Relaxed structures from a DFT study of Tc on Si's site in Si (Fd-3m)

They can include metastable forms and reference structures, such as a clean host or a free molecule. Learned potentials proposed many of the starting structures, and made any amorphous part.

A periodic cell (Si255Tc, charge +1, net moment 2 μB), relaxed in r2SCAN:
256
Lattice="-10.8885 10.8885 10.8885 10.8885 -10.8885 10.8885 10.8885 10.8885 -10.8885" pbc="T T T"
Si 9.527 9.528 -9.526
Si 10.888 8.166 -8.167
Si 8.166 10.889 -8.166
Si 9.527 6.805 -6.804
Si 6.805 9.528 -6.806
Si 6.806 14.969 -6.805
Si 8.164 8.166 -5.446
Si 5.444 10.888 -5.444
Si 5.448 16.327 -5.44
Si 4.088 4.088 -4.078
Si 9.528 4.084 -4.082
Si 14.972 4.083 -4.083
Si 6.805 6.806 -4.082
Si 12.249 6.804 -4.086
Si 4.082 9.528 -4.083
Si 9.526 9.527 -4.086
Si 6.805 12.251 -4.083
Si 4.083 14.969 -4.082
Si 5.443 2.721 -2.719
Si 16.33 2.723 -2.72
Si 8.165 5.443 -2.723
Si 13.605 5.442 -2.724
Si 5.442 8.166 -2.724
Si 10.884 8.162 -2.728
Si 2.722 10.889 -2.722
Si 8.164 10.884 -2.724
Si 5.444 13.609 -2.72
Si 2.727 16.331 -2.72
Si 4.083 1.362 -1.357
Si 9.527 1.362 -1.361
Si 14.971 1.36 -1.361
Si 1.36 4.084 -1.358
Si 6.805 4.084 -1.36
Si 12.249 4.08 -1.362
Si 4.084 6.805 -1.361
Si 9.526 6.805 -1.362
Si 1.362 9.528 -1.361
Si 6.802 9.527 -1.362
Si 12.248 9.526 -1.374
Si 4.082 12.249 -1.361
Si 1.36 14.972 -1.361
Si -0.001 0.001 0.002
Si 5.444 -0.001 0.002
Si 10.888 -0.001 0
Si 16.333 0.001 0
Si 2.721 2.723 0.002
Si 8.164 2.72 0
Si 13.609 2.72 0
Si -0.001 5.446 0.002
Si 5.442 5.443 0
Si 10.884 5.438 -0.004
Si 16.331 5.442 0.001
Si 2.721 8.166 0
Si 8.16 8.162 -0.004
Si 13.59 8.155 -0.011
Si 0.002 10.889 0
Si 5.442 10.888 0
Si 10.877 10.868 -0.011
Si 2.723 13.611 0
Si 8.163 13.609 0.001
Si 0.001 16.334 0
Si 4.083 -1.361 1.362
Si 9.527 -1.36 1.362
Si 14.972 -1.36 1.361
Si 1.36 1.362 1.362
Si 6.805 1.361 1.362
Si 12.249 1.361 1.361
Si 17.693 1.36 1.362
Si -1.361 4.083 1.36
Si 4.082 4.083 1.362
Si 9.526 4.08 1.361
Si 14.972 4.079 1.361
Si 1.362 6.805 1.362
Si 6.802 6.804 1.361
Si 12.248 6.792 1.36
Si -1.357 9.527 1.361
Si 4.082 9.527 1.361
Si 9.514 9.527 1.36
Si 1.361 12.25 1.361
Si 6.8 12.25 1.361
Si -1.358 14.973 1.361
Si 4.082 14.972 1.362
Si 1.361 17.694 1.362
Si 5.444 -2.722 2.723
Si 10.887 -2.72 2.723
Si 16.333 -2.72 2.722
Si 2.722 0 2.722
Si 8.166 0 2.722
Si 13.61 0 2.722
Si -0.001 2.723 2.723
Si 5.444 2.723 2.721
Si 10.887 2.72 2.722
Si 16.333 2.72 2.723
Si -2.721 5.442 2.727
Si 2.722 5.444 2.722
Si 8.164 5.442 2.717
Si 13.61 5.437 2.722
Si 0.002 8.166 2.723
Si 5.442 8.166 2.722
Si 10.877 8.155 2.702
Si -2.715 10.889 2.722
Si 2.722 10.889 2.722
Si 8.158 10.888 2.722
Si 0.002 13.611 2.722
Si 5.442 13.611 2.723
Si 2.722 16.333 2.722
Si 4.082 -4.083 4.082
Si 9.526 -4.08 4.084
Si 14.972 -4.079 4.084
Si 1.36 -1.361 4.083
Si 6.805 -1.361 4.082
Si 12.249 -1.36 4.084
Si -1.362 1.361 4.082
Si 4.083 1.362 4.083
Si 9.527 1.36 4.083
Si 14.972 1.361 4.084
Si 1.361 4.083 4.082
Si 6.805 4.083 4.084
Si 12.249 4.079 4.084
Si -1.358 6.804 4.084
Si 4.082 6.805 4.083
Si 9.522 6.8 4.089
Si 14.972 6.793 4.084
Si -4.071 9.527 4.084
Si 1.361 9.527 4.084
Si 6.8 9.527 4.084
Si 12.219 9.497 4.114
Si 4.082 12.25 4.084
Si -1.357 12.25 4.084
Si 9.514 12.25 4.084
Si -4.079 14.977 4.089
Si 1.362 14.972 4.083
Si 6.802 14.973 4.084
Si 5.442 -5.443 5.445
Si 10.884 -5.438 5.448
Si 16.331 -5.442 5.443
Si 2.721 -2.723 5.442
Si 8.164 -2.72 5.445
Si 13.609 -2.72 5.445
Si -0.001 -0.001 5.442
Si 5.444 0.001 5.442
Si 10.888 0.001 5.445
Si -2.721 2.72 5.445
Si 2.722 2.723 5.442
Si 8.168 2.723 5.443
Si 13.611 2.72 5.445
Si 0.001 5.443 5.445
Si 5.444 5.446 5.443
Si 10.889 5.442 5.443
Si -2.717 8.162 5.448
Si 2.723 8.166 5.445
Si 8.163 8.168 5.443
Si 0.002 10.888 5.445
Si 5.442 10.889 5.445
Si -2.72 13.609 5.443
Si 2.721 13.611 5.445
Si 8.16 13.615 5.448
Si -0.001 16.331 5.443
Si -5.433 10.869 5.455
Si 9.526 -6.805 6.806
Si 6.805 -4.084 6.805
Si 12.249 -4.08 6.807
Si 4.083 -1.362 6.801
Si 9.527 -1.362 6.805
Si 1.36 1.362 6.801
Si 6.806 1.361 6.802
Si 12.249 1.36 6.806
Si -1.362 4.084 6.805
Si 4.083 4.084 6.802
Si 9.526 4.083 6.806
Si -4.083 6.805 6.806
Si 1.36 6.805 6.805
Si 6.804 6.805 6.806
Si 12.244 6.8 6.81
Si -6.805 9.527 6.818
Si -1.358 9.527 6.807
Si 4.082 9.528 6.806
Si 9.522 9.522 6.81
Si 1.362 12.249 6.806
Si 6.802 12.25 6.807
Si -4.079 12.255 6.81
Si 10.884 -8.162 8.172
Si 8.165 -5.443 8.167
Si 13.605 -5.442 8.168
Si 5.442 -2.721 8.164
Si 10.887 -2.72 8.168
Si 2.722 0 8.159
Si 8.168 0.005 8.165
Si 0.001 2.721 8.164
Si 5.448 2.726 8.161
Si 10.89 2.723 8.165
Si -2.722 5.443 8.167
Si 2.727 5.446 8.165
Si 8.167 5.445 8.166
Si -5.441 8.163 8.172
Si 0.001 8.166 8.168
Si 5.444 8.168 8.165
Si 10.889 8.168 8.169
Si -8.167 10.889 8.174
Si -2.721 10.884 8.168
Si 2.722 10.888 8.167
Si 8.164 10.893 8.168
Si -0.001 13.609 8.165
Si 9.526 -9.527 9.531
Si 6.805 -6.806 9.527
Si 4.088 -4.088 9.523
Si 9.528 -4.084 9.527
Si 6.81 -1.366 9.523
Si -1.366 1.367 9.523
Si 4.084 1.362 9.515
Si 9.53 1.361 9.526
Si -4.084 4.084 9.527
Si 1.355 4.088 9.523
Si 6.806 4.084 9.527
Si -6.805 6.804 9.531
Si -1.362 6.806 9.527
Si 4.083 6.808 9.527
Si 9.526 6.805 9.528
Si -9.528 9.527 9.532
Si -4.082 9.527 9.531
Si 1.361 9.528 9.528
Si 6.805 9.526 9.528
Si 8.164 -8.166 10.89
Si 8.168 -2.721 10.89
Si 5.455 0.02 10.878
Si 2.742 2.733 10.878
Si 8.172 2.726 10.885
Si -5.444 5.443 10.89
Si 0.001 5.447 10.89
Si 5.448 5.45 10.885
Si -8.166 8.166 10.891
Si -2.721 8.166 10.89
Si 2.722 8.168 10.888
Si 8.168 8.168 10.888
Si 6.81 -4.088 12.244
Si 4.113 -1.392 12.219
Si 1.33 1.392 12.219
Si 6.818 1.362 12.249
Si -1.366 4.088 12.244
Si 4.084 4.096 12.249
Si -4.084 6.805 12.249
Si 1.36 6.81 12.249
Si 6.806 6.808 12.249
Si 5.455 -2.733 13.631
Tc 2.722 0 13.611
Si -0.011 2.733 13.631
Si 5.455 2.733 13.591
Si -2.724 5.446 13.616
Si 8.168 5.446 13.606
Si 2.722 5.452 13.611
Si 4.113 1.392 15.002
Si 1.36 4.096 14.973
Si 2.742 -2.733 16.344
Si -0.011 0.02 16.344
Si 2.702 2.733 16.344
Si 1.36 1.362 17.707

A periodic cell (Si255Tc, net moment 1 μB), relaxed in r2SCAN:
256
Lattice="-10.8885 10.8885 10.8885 10.8885 -10.8885 10.8885 10.8885 10.8885 -10.8885" pbc="T T T"
Si 9.527 9.528 -9.527
Si 10.889 8.168 -8.166
Si 8.166 10.888 -8.166
Si 9.529 6.807 -6.805
Si 6.804 9.527 -6.806
Si 10.889 5.445 -5.444
Si 8.164 8.166 -5.445
Si 9.528 4.084 -4.082
Si 14.971 4.085 -4.082
Si 6.804 6.803 -4.084
Si 12.249 6.806 -4.083
Si 4.082 9.527 -4.084
Si 9.524 9.527 -4.084
Si 6.802 12.25 -4.085
Si 4.083 14.972 -4.084
Si 10.889 2.722 -2.721
Si 16.331 2.723 -2.72
Si 8.166 5.444 -2.722
Si 13.608 5.446 -2.72
Si 5.442 8.165 -2.723
Si 10.886 8.167 -2.723
Si 2.722 10.888 -2.723
Si 8.161 10.887 -2.725
Si 5.443 13.611 -2.722
Si 2.724 16.334 -2.723
Si 4.083 1.36 -1.362
Si 9.529 1.361 -1.359
Si 14.97 1.361 -1.36
Si 20.413 1.362 -1.36
Si 1.36 4.082 -1.361
Si 6.804 4.082 -1.363
Si 12.249 4.083 -1.36
Si 4.082 6.804 -1.362
Si 9.527 6.806 -1.36
Si 1.361 9.528 -1.361
Si 6.803 9.526 -1.362
Si 12.243 9.531 -1.364
Si 4.082 12.249 -1.361
Si 9.518 12.25 -1.364
Si 1.361 14.973 -1.362
Si -0.001 0.001 0
Si 5.444 -0.001 0
Si 10.889 0 0.002
Si 16.331 0 0.002
Si 2.722 2.721 -0.001
Si 8.164 2.721 -0.001
Si 13.61 2.723 0.001
Si 0 5.444 0
Si 5.442 5.443 -0.001
Si 10.886 5.443 0.001
Si 2.721 8.166 -0.001
Si 8.164 8.166 0
Si 13.59 8.164 -0.002
Si 0 10.889 0
Si 5.443 10.888 0
Si 10.88 10.886 -0.003
Si 2.722 13.611 -0.001
Si 8.162 13.611 0
Si 0.001 16.334 -0.001
Si 4.082 -1.36 1.36
Si 9.527 -1.361 1.362
Si 14.97 -1.362 1.362
Si 1.361 1.36 1.36
Si 6.804 1.36 1.361
Si 12.25 1.362 1.362
Si 17.693 1.361 1.362
Si -1.359 4.081 1.361
Si 4.082 4.082 1.361
Si 9.524 4.082 1.361
Si 14.971 4.084 1.362
Si 1.361 6.805 1.362
Si 6.803 6.804 1.36
Si 12.243 6.802 1.365
Si -1.36 9.528 1.362
Si 4.082 9.527 1.361
Si 9.523 9.527 1.361
Si 6.803 12.249 1.362
Si 1.361 12.25 1.361
Si -1.36 14.973 1.36
Si 4.082 14.972 1.362
Si 1.361 17.695 1.361
Si 5.442 -2.721 2.723
Si 10.887 -2.723 2.723
Si 16.333 -2.723 2.722
Si 2.722 0 2.722
Si 8.166 0 2.722
Si 13.61 0 2.722
Si 0.001 2.721 2.723
Si 5.442 2.721 2.722
Si 10.887 2.723 2.722
Si 16.333 2.723 2.723
Si -2.718 5.441 2.724
Si 2.722 5.444 2.722
Si 8.161 5.441 2.721
Si 13.61 5.445 2.722
Si 0 8.166 2.723
Si 5.443 8.166 2.722
Si 10.88 8.163 2.72
Si -2.721 10.888 2.722
Si 2.722 10.888 2.722
Si 8.164 10.888 2.722
Si 0 13.611 2.722
Si 5.443 13.611 2.723
Si -2.718 16.336 2.721
Si 2.722 16.333 2.722
Si 4.082 -4.082 4.084
Si 9.524 -4.082 4.084
Si 14.971 -4.084 4.083
Si 1.361 -1.36 4.084
Si 6.804 -1.36 4.084
Si 12.25 -1.362 4.083
Si -1.361 1.36 4.084
Si 4.082 1.36 4.084
Si 9.527 1.361 4.083
Si 14.97 1.362 4.083
Si -4.081 4.082 4.084
Si 1.361 4.082 4.084
Si 6.802 4.081 4.084
Si 12.249 4.084 4.083
Si -1.36 6.804 4.085
Si 4.082 6.805 4.083
Si 9.518 6.802 4.083
Si -4.08 9.527 4.084
Si 1.361 9.527 4.084
Si 6.803 9.528 4.083
Si 12.248 9.518 4.093
Si -1.36 12.249 4.083
Si 9.523 12.25 4.084
Si 4.082 12.25 4.084
Si -4.075 14.975 4.083
Si 1.361 14.972 4.083
Si 5.442 -5.443 5.446
Si 10.886 -5.443 5.444
Si 2.722 -2.721 5.445
Si 8.164 -2.721 5.445
Si 13.61 -2.723 5.444
Si -0.001 -0.001 5.445
Si 5.444 0.001 5.445
Si 10.889 0 5.443
Si 16.331 0 5.443
Si -2.721 2.721 5.445
Si 2.721 2.721 5.445
Si 8.167 2.723 5.444
Si 13.61 2.723 5.444
Si -5.443 5.443 5.444
Si 0.001 5.443 5.446
Si 5.443 5.444 5.445
Si 10.888 5.447 5.442
Si -2.721 8.166 5.445
Si 2.722 8.166 5.445
Si 8.162 8.166 5.445
Si -5.437 10.886 5.447
Si 0 10.888 5.445
Si 5.443 10.889 5.445
Si 10.88 10.891 5.447
Si -2.719 13.611 5.444
Si 2.721 13.611 5.445
Si 9.527 -6.806 6.805
Si 6.804 -4.082 6.807
Si 12.249 -4.083 6.805
Si 4.083 -1.36 6.807
Si 9.529 -1.361 6.803
Si 1.36 1.36 6.807
Si 6.807 1.362 6.804
Si 12.25 1.361 6.805
Si -1.361 4.082 6.807
Si 4.083 4.082 6.806
Si 9.528 4.085 6.805
Si -4.083 6.806 6.805
Si 1.361 6.804 6.807
Si 6.803 6.805 6.806
Si 12.249 6.808 6.803
Si -6.8 9.531 6.808
Si -1.36 9.526 6.807
Si 4.082 9.528 6.806
Si 9.518 9.527 6.809
Si -4.075 12.25 6.809
Si 1.361 12.249 6.806
Si 6.803 12.251 6.807
Si 10.886 -8.167 8.168
Si 8.166 -5.444 8.167
Si 13.608 -5.446 8.165
Si 5.444 -2.719 8.169
Si 10.889 -2.722 8.166
Si 2.722 0 8.167
Si 8.171 0.002 8.163
Si -0.001 2.719 8.169
Si 5.445 2.722 8.165
Si 10.889 2.723 8.165
Si -2.723 5.444 8.167
Si 2.724 5.443 8.168
Si 8.166 5.444 8.167
Si -5.443 8.167 8.168
Si 0.001 8.165 8.168
Si 5.443 8.166 8.167
Si 10.888 8.169 8.164
Si -8.167 10.888 8.166
Si -2.718 10.887 8.17
Si 2.722 10.888 8.167
Si 8.161 10.89 8.17
Si -5.445 13.608 8.164
Si 6.804 -6.803 9.528
Si 4.082 -4.081 9.53
Si 9.528 -4.084 9.527
Si 6.813 -1.361 9.524
Si 4.089 1.357 9.525
Si 9.529 1.362 9.527
Si -4.085 4.084 9.527
Si 1.361 4.081 9.53
Si 6.805 4.083 9.528
Si -6.805 6.806 9.528
Si -1.361 6.803 9.528
Si 4.083 6.805 9.529
Si 9.528 6.806 9.526
Si -9.528 9.528 9.527
Si -4.081 9.527 9.529
Si 1.361 9.527 9.529
Si 6.802 9.527 9.53
Si 8.164 -8.166 10.89
Si 5.444 -5.441 10.891
Si 8.169 -2.722 10.889
Si 5.452 0.002 10.886
Si 2.741 2.724 10.886
Si 8.167 2.722 10.889
Si -5.446 5.445 10.889
Si -0.001 5.441 10.891
Si 5.445 5.446 10.889
Si -8.167 8.167 10.888
Si -2.721 8.166 10.89
Si 2.721 8.166 10.889
Si 8.167 8.167 10.888
Si 6.813 -4.087 12.25
Si 4.083 -1.371 12.24
Si 1.36 1.371 12.24
Si 6.809 1.361 12.25
Si -1.37 4.087 12.25
Si -4.086 6.807 12.249
Si 6.807 6.806 12.249
Si 4.089 4.086 12.254
Si 1.36 6.804 12.251
Si 5.452 -2.725 13.613
Tc 2.722 0 13.611
Si -0.009 2.725 13.613
Si 5.452 2.725 13.609
Si -2.728 5.448 13.613
Si 2.722 5.443 13.611
Si 4.089 -4.086 14.968
Si 4.083 1.371 14.981
Si -4.086 4.084 14.973
Si 1.355 4.086 14.968
Si 2.741 -2.724 16.335
Si -2.724 2.722 16.333
Si 2.702 2.724 16.335
Si 5.444 5.441 16.33
Si 1.355 1.357 17.697
Si 4.082 4.081 17.692

A periodic cell (Si255Tc, charge -1), relaxed in r2SCAN:
256
Lattice="-10.8885 10.8885 10.8885 10.8885 -10.8885 10.8885 10.8885 10.8885 -10.8885" pbc="T T T"
Si 9.527 9.528 -9.528
Si 10.889 8.168 -8.166
Si 8.165 10.888 -8.166
Si 9.529 6.807 -6.806
Si 6.803 9.526 -6.806
Si 10.887 5.444 -5.443
Si 8.165 8.166 -5.443
Si 9.524 4.082 -4.084
Si 6.803 6.803 -4.084
Si 12.247 6.805 -4.082
Si 9.526 9.526 -4.082
Si 6.802 12.249 -4.085
Si 4.083 14.973 -4.082
Si 10.887 2.722 -2.722
Si 16.332 2.722 -2.722
Si 2.722 5.447 -2.719
Si 8.166 5.445 -2.721
Si 13.61 5.441 -2.725
Si 5.443 8.166 -2.722
Si 10.89 8.169 -2.719
Si 2.721 10.888 -2.722
Si 8.162 10.889 -2.725
Si 5.443 13.611 -2.722
Si 2.72 16.33 -2.719
Si 9.528 1.36 -1.358
Si 14.97 1.362 -1.36
Si 6.803 4.082 -1.363
Si 12.247 4.084 -1.361
Si 4.081 6.808 -1.358
Si 9.528 6.807 -1.359
Si 14.965 6.803 -1.363
Si 1.359 9.528 -1.36
Si 6.805 9.526 -1.361
Si 12.248 9.527 -1.355
Si 4.083 12.249 -1.36
Si 9.524 12.244 -1.363
Si 1.361 14.969 -1.358
Si 5.443 0 -0.002
Si 10.889 0 0.003
Si 16.329 0 0.003
Si 2.721 2.722 -0.002
Si 8.165 2.722 0
Si 13.61 2.724 0.001
Si -0.001 5.444 0
Si 5.443 5.444 0
Si 10.89 5.447 0.003
Si 2.721 8.168 0.003
Si 8.168 8.169 0.003
Si 5.445 10.889 0.001
Si 2.721 13.608 0.003
Si -0.001 16.333 0
Si 4.081 -1.36 1.36
Si 9.527 -1.362 1.362
Si 14.97 -1.363 1.362
Si 1.361 1.36 1.36
Si 6.803 1.36 1.361
Si 12.249 1.362 1.362
Si 17.692 1.362 1.362
Si -1.36 4.081 1.362
Si 4.081 4.082 1.36
Si 9.526 4.084 1.36
Si 14.969 4.087 1.363
Si 1.359 6.806 1.362
Si 6.805 6.805 1.36
Si 12.248 6.811 1.361
Si 4.083 9.528 1.362
Si 9.532 9.527 1.361
Si 1.358 12.249 1.362
Si 6.808 12.248 1.363
Si 4.083 14.971 1.362
Si 1.361 17.694 1.36
Si 5.441 -2.72 2.723
Si 10.888 -2.725 2.722
Si 16.331 -2.725 2.723
Si 2.721 0 2.723
Si 8.165 0 2.723
Si 13.609 0 2.723
Si 0.001 2.72 2.723
Si 5.441 2.72 2.722
Si 10.888 2.724 2.723
Si 16.331 2.724 2.722
Si -2.72 5.441 2.722
Si 2.721 5.444 2.723
Si 8.162 5.441 2.723
Si 13.609 5.451 2.723
Si -0.004 8.167 2.722
Si 5.445 8.167 2.723
Si 10.889 8.168 2.726
Si 2.721 10.888 2.723
Si 8.172 10.888 2.723
Si -0.004 13.61 2.723
Si 5.445 13.61 2.722
Si -2.72 16.336 2.723
Si 2.721 16.333 2.723
Si 4.081 -4.082 4.085
Si 9.526 -4.084 4.085
Si 1.361 -1.36 4.085
Si 6.803 -1.36 4.085
Si 12.249 -1.363 4.083
Si -1.361 1.36 4.085
Si 4.081 1.36 4.085
Si 9.527 1.362 4.083
Si 14.97 1.362 4.083
Si -4.084 4.084 4.085
Si 1.361 4.082 4.085
Si 6.802 4.081 4.083
Si 12.249 4.087 4.083
Si -1.363 6.805 4.085
Si 4.083 6.806 4.083
Si 9.524 6.803 4.078
Si 1.358 9.528 4.083
Si 6.808 9.528 4.083
Si -1.366 12.248 4.083
Si 4.083 12.249 4.083
Si 1.359 14.971 4.083
Si 5.443 -5.444 5.445
Si 2.721 -2.722 5.447
Si 8.165 -2.722 5.445
Si 13.61 -2.725 5.444
Si -0.001 0 5.447
Si 5.443 0 5.447
Si 10.889 0 5.443
Si 16.329 0 5.443
Si -2.723 2.722 5.445
Si 2.721 2.722 5.447
Si 8.165 2.722 5.445
Si 13.609 2.724 5.444
Si -0.001 5.444 5.445
Si 5.443 5.444 5.445
Si 10.888 5.448 5.444
Si -2.726 8.169 5.442
Si 2.721 8.168 5.443
Si 8.169 8.167 5.444
Si 13.606 8.168 5.443
Si -0.004 10.889 5.444
Si 5.445 10.888 5.444
Si 10.889 10.885 5.443
Si -2.727 13.61 5.444
Si 2.721 13.608 5.443
Si -5.446 16.329 5.444
Si 14.965 -6.803 6.808
Si 6.803 -4.082 6.808
Si 12.247 -4.084 6.806
Si 4.081 -1.36 6.81
Si 9.528 -1.36 6.803
Si 14.97 -1.362 6.805
Si 1.361 1.36 6.81
Si 6.805 1.362 6.807
Si 12.249 1.362 6.805
Si -1.361 4.082 6.808
Si 4.083 4.084 6.807
Si 9.527 4.085 6.805
Si -4.086 6.807 6.804
Si 1.361 6.808 6.804
Si 6.806 6.806 6.805
Si 12.254 6.803 6.808
Si -1.363 9.526 6.806
Si 4.083 9.528 6.805
Si 9.524 9.533 6.808
Si -4.082 12.244 6.808
Si 1.359 12.249 6.805
Si 6.805 12.251 6.806
Si 4.081 14.969 6.803
Si 8.166 -5.445 8.166
Si 5.443 -2.722 8.171
Si 10.887 -2.722 8.167
Si 2.721 0 8.174
Si 8.168 -0.001 8.164
Si -0.001 2.722 8.171
Si 5.44 2.719 8.17
Si 10.887 2.722 8.167
Si -2.724 5.445 8.166
Si 2.72 5.447 8.164
Si 8.164 5.443 8.168
Si -5.448 8.169 8.164
Si -0.001 8.166 8.167
Si 5.443 8.166 8.167
Si 10.888 8.167 8.163
Si -2.72 10.889 8.17
Si 2.721 10.888 8.167
Si 8.162 10.888 8.17
Si -5.446 13.61 8.163
Si 9.526 -9.526 9.527
Si 6.803 -6.803 9.529
Si 12.247 -6.805 9.527
Si 9.524 -4.082 9.529
Si 6.806 -1.356 9.526
Si 4.083 1.361 9.533
Si 9.525 1.363 9.527
Si -4.082 4.082 9.529
Si 1.365 4.085 9.526
Si 6.803 4.082 9.529
Si -6.805 6.805 9.527
Si -1.361 6.803 9.529
Si 4.083 6.804 9.527
Si 9.527 6.806 9.526
Si -4.084 9.526 9.527
Si 1.361 9.526 9.529
Si 6.802 9.528 9.53
Si -6.808 12.248 9.524
Si 10.888 -10.889 10.887
Si 8.165 -8.166 10.889
Si 5.443 -5.44 10.889
Si 2.724 -2.721 10.891
Si 8.161 -2.722 10.889
Si 0.001 0.003 10.891
Si 5.441 -0.003 10.891
Si 10.885 0 10.889
Si -2.719 2.722 10.889
Si 2.718 2.72 10.891
Si 8.162 2.719 10.892
Si -5.445 5.444 10.889
Si -0.001 5.44 10.889
Si 5.44 5.441 10.892
Si -8.168 8.167 10.887
Si -2.723 8.166 10.889
Si 2.721 8.164 10.889
Si 8.165 8.166 10.889
Si 6.799 1.361 12.25
Si 4.083 4.078 12.25
Si 9.525 4.084 12.249
Si 6.805 6.804 12.249
Si 6.806 -4.085 12.255
Si 9.522 -1.36 12.251
Si 4.067 -1.347 12.265
Si 1.374 1.346 12.265
Si -1.364 4.085 12.255
Si -4.087 6.807 12.251
Si 1.361 6.801 12.251
Si 5.441 -2.72 13.608
Tc 2.721 0 13.611
Si 8.158 0 13.611
Si 0.001 2.72 13.608
Si 5.441 2.72 13.614
Si -2.726 5.447 13.61
Si 2.721 5.437 13.611
Si 4.083 -4.078 14.973
Si 6.799 -1.362 14.973
Si 1.374 -1.347 14.958
Si 4.067 1.346 14.958
Si -1.357 1.361 14.973
Si -4.083 4.084 14.974
Si 1.359 4.078 14.973
Si 6.806 4.085 14.967
Si 4.081 6.801 14.971
Si 5.44 -5.441 16.33
Si 5.441 0.003 16.332
Si -2.72 2.719 16.33
Si 2.724 2.72 16.331
Si 0.002 5.441 16.33
Si 4.082 -1.362 17.689
Si 1.359 1.362 17.689
Si -1.361 4.082 17.693
Si 2.721 0 19.048
Si 0.002 2.719 19.052
Si 1.361 -1.36 20.412
